Relaxed structures from a DFT study of cyclo[CH2CH2CH2CH2CH] adsorbed on Hf/N-terminated HfN(100)

They can include metastable forms and reference structures, such as a clean host or a free molecule. Learned potentials proposed many of the starting structures, and made any amorphous part.

A slab (C5H9Hf40N40), relaxed in rev-vdW-DF2 with the first 40 atoms held:
94
Lattice="10.1277 0 0 0 10.1277 0 0 0 25" pbc="T T F"
N 0.01 0 6
Hf 5.074 0 6
N 3.048 1.013 6
Hf 8.112 1.013 6
Hf 1.023 2.026 6
N 6.087 2.026 6
Hf 4.061 3.038 6
N 9.125 3.038 6
N 2.035 4.051 6
Hf 7.099 4.051 6
Hf 0.01 5.064 6
N 5.074 5.064 6
Hf 3.048 6.077 6
N 8.112 6.077 6
N 1.023 7.089 6
Hf 6.087 7.089 6
N 4.061 8.102 6
Hf 9.125 8.102 6
Hf 2.035 9.115 6
N 7.099 9.115 6
Hf 0.01 0 8.265
N 5.074 0 8.265
Hf 3.048 1.013 8.265
N 8.112 1.013 8.265
N 1.023 2.026 8.265
Hf 6.087 2.026 8.265
N 4.061 3.038 8.265
Hf 9.125 3.038 8.265
Hf 2.035 4.051 8.265
N 7.099 4.051 8.265
N 0.01 5.064 8.265
Hf 5.074 5.064 8.265
N 3.048 6.077 8.265
Hf 8.112 6.077 8.265
Hf 1.023 7.089 8.265
N 6.087 7.089 8.265
Hf 4.061 8.102 8.265
N 9.125 8.102 8.265
N 2.035 9.115 8.265
Hf 7.099 9.115 8.265
Hf 5.052 0.014 10.533
Hf 8.11 1.014 10.533
Hf 1.047 2.014 10.53
N 6.084 2.026 10.55
Hf 4.049 3.013 10.528
Hf 7.095 4.05 10.532
Hf 0.01 5.061 10.532
Hf 3.046 6.075 10.533
Hf 6.088 7.093 10.529
Hf 9.129 8.101 10.529
Hf 2.049 9.137 10.532
N 0.012 0.001 10.558
N 3.048 1.014 10.56
N 9.132 3.034 10.559
N 2.037 4.049 10.556
N 5.068 5.056 10.557
N 8.112 6.076 10.552
N 1.027 7.096 10.559
N 4.061 8.103 10.559
N 7.093 9.119 10.558
Hf 6.09 2.024 12.718
Hf 9.119 3.041 12.709
Hf 2.033 4.056 12.72
Hf 5.078 5.067 12.708
Hf 8.112 6.076 12.713
Hf 1.02 7.085 12.711
Hf 4.064 8.093 12.714
Hf 7.103 9.112 12.709
Hf 0.004 10.125 12.711
N 1.016 2.026 12.82
N 4.066 3.045 12.79
N 2.034 9.112 12.837
N 5.077 10.123 12.826
Hf 3.054 1.016 12.944
N 8.114 1.01 12.854
N 7.095 4.053 12.854
N 0.007 5.059 12.856
N 3.05 6.075 12.855
N 6.088 7.092 12.854
N 9.128 8.1 12.854
H 5.793 1.938 15.087
H 2.321 3.347 15.1
C 3.017 1.217 15.264
H 4.603 3.946 15.392
H 2.131 0.614 15.554
H 4.721 9.949 15.635
C 2.854 2.655 15.801
C 5.201 1.93 16.035
C 4.25 0.729 16.051
C 4.284 3.169 16.11
H 2.24 2.69 16.721
H 5.961 1.903 16.831
H 3.999 0.506 17.109
H 4.331 3.631 17.108

A slab (C5H9Hf40N40), relaxed in rev-vdW-DF2 with the first 40 atoms held:
94
Lattice="10.1277 0 0 0 10.1277 0 0 0 25" pbc="T T F"
N 0.01 0 6
Hf 5.074 0 6
N 3.048 1.013 6
Hf 8.112 1.013 6
Hf 1.023 2.026 6
N 6.087 2.026 6
Hf 4.061 3.038 6
N 9.125 3.038 6
N 2.035 4.051 6
Hf 7.099 4.051 6
Hf 0.01 5.064 6
N 5.074 5.064 6
Hf 3.048 6.077 6
N 8.112 6.077 6
N 1.023 7.089 6
Hf 6.087 7.089 6
N 4.061 8.102 6
Hf 9.125 8.102 6
Hf 2.035 9.115 6
N 7.099 9.115 6
Hf 0.01 0 8.265
N 5.074 0 8.265
Hf 3.048 1.013 8.265
N 8.112 1.013 8.265
N 1.023 2.026 8.265
Hf 6.087 2.026 8.265
N 4.061 3.038 8.265
Hf 9.125 3.038 8.265
Hf 2.035 4.051 8.265
N 7.099 4.051 8.265
N 0.01 5.064 8.265
Hf 5.074 5.064 8.265
N 3.048 6.077 8.265
Hf 8.112 6.077 8.265
Hf 1.023 7.089 8.265
N 6.087 7.089 8.265
Hf 4.061 8.102 8.265
N 9.125 8.102 8.265
N 2.035 9.115 8.265
Hf 7.099 9.115 8.265
Hf 5.075 0.003 10.533
Hf 8.109 1.017 10.533
Hf 1.026 2.025 10.527
Hf 4.074 3.06 10.531
Hf 7.075 4.064 10.525
Hf 0.007 5.068 10.533
Hf 3.068 6.065 10.534
Hf 6.074 7.067 10.531
Hf 9.121 8.102 10.533
Hf 2.033 9.112 10.528
N 0.009 0 10.551
N 3.052 1.02 10.557
N 6.086 2.029 10.554
N 9.117 3.044 10.559
N 2.037 4.051 10.56
N 5.076 5.063 10.563
N 8.108 6.076 10.553
N 1.028 7.087 10.559
N 4.062 8.101 10.56
N 7.095 9.108 10.559
Hf 0.008 0.001 12.713
Hf 3.043 1.01 12.708
Hf 6.085 2.023 12.724
Hf 9.127 3.034 12.707
Hf 2.025 4.05 12.714
Hf 8.117 6.08 12.721
Hf 1.018 7.092 12.712
Hf 4.056 8.111 12.714
Hf 7.101 9.121 12.71
N 4.051 3.036 12.815
N 7.111 4.046 12.781
N 3.045 6.079 12.847
N 6.084 7.098 12.82
N 5.069 0.001 12.856
N 8.113 1.018 12.856
N 1.024 2.025 12.852
N 0.007 5.063 12.855
Hf 5.072 5.064 12.93
N 9.119 8.106 12.856
N 2.032 9.113 12.853
H 6.087 2.718 15.014
H 7.464 5.8 14.989
C 5.437 4.833 15.219
C 5.503 3.38 15.72
H 4.577 5.303 15.739
H 4.513 2.912 15.828
C 6.73 5.482 15.779
H 8.218 3.915 16.101
H 6.514 6.415 16.325
C 7.427 4.429 16.677
C 6.323 3.421 17.016
H 6.716 2.44 17.331
H 7.909 4.868 17.563
H 5.687 3.808 17.83

A slab (C5H9Hf40N40), relaxed in rev-vdW-DF2 with the first 40 atoms held:
94
Lattice="10.1277 0 0 0 10.1277 0 0 0 25" pbc="T T F"
N 0.01 0 6
Hf 5.074 0 6
N 3.048 1.013 6
Hf 8.112 1.013 6
Hf 1.023 2.026 6
N 6.087 2.026 6
Hf 4.061 3.038 6
N 9.125 3.038 6
N 2.035 4.051 6
Hf 7.099 4.051 6
Hf 0.01 5.064 6
N 5.074 5.064 6
Hf 3.048 6.077 6
N 8.112 6.077 6
N 1.023 7.089 6
Hf 6.087 7.089 6
N 4.061 8.102 6
Hf 9.125 8.102 6
Hf 2.035 9.115 6
N 7.099 9.115 6
Hf 0.01 0 8.265
N 5.074 0 8.265
Hf 3.048 1.013 8.265
N 8.112 1.013 8.265
N 1.023 2.026 8.265
Hf 6.087 2.026 8.265
N 4.061 3.038 8.265
Hf 9.125 3.038 8.265
Hf 2.035 4.051 8.265
N 7.099 4.051 8.265
N 0.01 5.064 8.265
Hf 5.074 5.064 8.265
N 3.048 6.077 8.265
Hf 8.112 6.077 8.265
Hf 1.023 7.089 8.265
N 6.087 7.089 8.265
Hf 4.061 8.102 8.265
N 9.125 8.102 8.265
N 2.035 9.115 8.265
Hf 7.099 9.115 8.265
Hf 5.077 -0.001 10.528
Hf 8.124 1.034 10.531
Hf 0.999 2.038 10.525
Hf 4.057 3.043 10.534
Hf 7.119 4.039 10.534
Hf 10.125 5.041 10.53
Hf 3.044 6.076 10.533
Hf 6.083 7.086 10.529
Hf 9.125 8.105 10.532
Hf 2.033 9.119 10.532
N 0.009 0.004 10.553
N 3.04 1.018 10.559
N 6.087 2.026 10.56
N 9.126 3.037 10.562
N 2.031 4.05 10.555
N 5.078 5.061 10.559
N 8.113 6.076 10.56
N 1.017 7.082 10.558
N 4.059 8.102 10.552
N 7.103 9.122 10.557
Hf 3.05 1.009 12.707
Hf 6.076 2.024 12.714
Hf 2.037 4.053 12.724
Hf 5.068 5.066 12.712
Hf 8.106 6.086 12.713
Hf 1.024 7.096 12.709
Hf 4.058 8.103 12.713
Hf 7.094 9.113 12.708
Hf 0.009 10.123 12.721
N 8.101 1.011 12.82
N 1.032 2.018 12.782
N 7.095 4.054 12.846
N 0.007 5.074 12.814
N 5.074 0 12.852
N 4.058 3.037 12.855
Hf 9.121 3.039 12.929
N 3.041 6.08 12.857
N 6.082 7.087 12.854
N 9.12 8.102 12.855
N 2.035 9.12 12.856
H 9.99 0.694 14.992
H 1.476 3.602 15.038
C 9.511 2.885 15.218
H 8.619 3.295 15.733
C 0.587 3.698 15.727
C 9.757 1.462 15.78
H 0.378 4.775 15.814
H 1.757 1.187 16.204
H 8.862 1.062 16.282
C 0.852 1.54 16.732
C 1.007 3.033 17.045
H 2.022 3.3 17.381
H 0.739 0.914 17.629
H 0.299 3.335 17.836

A slab (C5H9Hf40N40), relaxed in rev-vdW-DF2 with the first 40 atoms held:
94
Lattice="10.1277 0 0 0 10.1277 0 0 0 25" pbc="T T F"
N 0.01 0 6
Hf 5.074 0 6
N 3.048 1.013 6
Hf 8.112 1.013 6
Hf 1.023 2.026 6
N 6.087 2.026 6
Hf 4.061 3.038 6
N 9.125 3.038 6
N 2.035 4.051 6
Hf 7.099 4.051 6
Hf 0.01 5.064 6
N 5.074 5.064 6
Hf 3.048 6.077 6
N 8.112 6.077 6
N 1.023 7.089 6
Hf 6.087 7.089 6
N 4.061 8.102 6
Hf 9.125 8.102 6
Hf 2.035 9.115 6
N 7.099 9.115 6
Hf 0.01 0 8.265
N 5.074 0 8.265
Hf 3.048 1.013 8.265
N 8.112 1.013 8.265
N 1.023 2.026 8.265
Hf 6.087 2.026 8.265
N 4.061 3.038 8.265
Hf 9.125 3.038 8.265
Hf 2.035 4.051 8.265
N 7.099 4.051 8.265
N 0.01 5.064 8.265
Hf 5.074 5.064 8.265
N 3.048 6.077 8.265
Hf 8.112 6.077 8.265
Hf 1.023 7.089 8.265
N 6.087 7.089 8.265
Hf 4.061 8.102 8.265
N 9.125 8.102 8.265
N 2.035 9.115 8.265
Hf 7.099 9.115 8.265
Hf 5.05 0.013 10.525
Hf 8.109 1.017 10.533
Hf 1.043 2.014 10.534
Hf 4.049 3.016 10.531
Hf 7.096 4.051 10.532
Hf 0.008 5.061 10.528
Hf 3.05 6.08 10.533
Hf 6.084 7.093 10.533
Hf 9.128 8.101 10.527
Hf 2.049 9.137 10.531
N 0.011 0 10.56
N 3.05 1.012 10.563
N 6.083 2.025 10.553
N 9.13 3.035 10.558
N 2.037 4.05 10.56
N 5.069 5.057 10.559
N 8.111 6.077 10.551
N 1.026 7.096 10.557
N 4.061 8.106 10.553
N 7.091 9.121 10.559
Hf 6.091 2.029 12.72
Hf 9.12 3.041 12.712
Hf 2.031 4.06 12.714
Hf 5.075 5.07 12.71
Hf 8.11 6.078 12.713
Hf 1.018 7.087 12.708
Hf 4.059 8.099 12.724
Hf 7.102 9.111 12.707
Hf 0 10.126 12.714
N 1.02 2.028 12.848
N 4.058 3.047 12.82
N 2.025 9.112 12.815
N 5.085 10.123 12.781
Hf 3.046 1.013 12.93
N 8.11 1.012 12.855
N 7.094 4.055 12.856
N 0.006 5.062 12.853
N 3.044 6.077 12.856
N 6.088 7.095 12.856
N 9.126 8.102 12.852
H 5.435 1.768 14.986
H 4.055 8.79 15.006
C 3.416 0.781 15.22
H 2.558 1.251 15.741
C 3.483 9.455 15.719
C 4.711 1.43 15.777
H 2.493 8.991 15.839
H 6.199 9.982 16.053
H 4.495 2.352 16.341
C 5.422 0.368 16.651
C 4.321 9.49 17.004
H 4.715 8.508 17.311
H 5.926 0.798 17.53
H 3.698 9.877 17.828
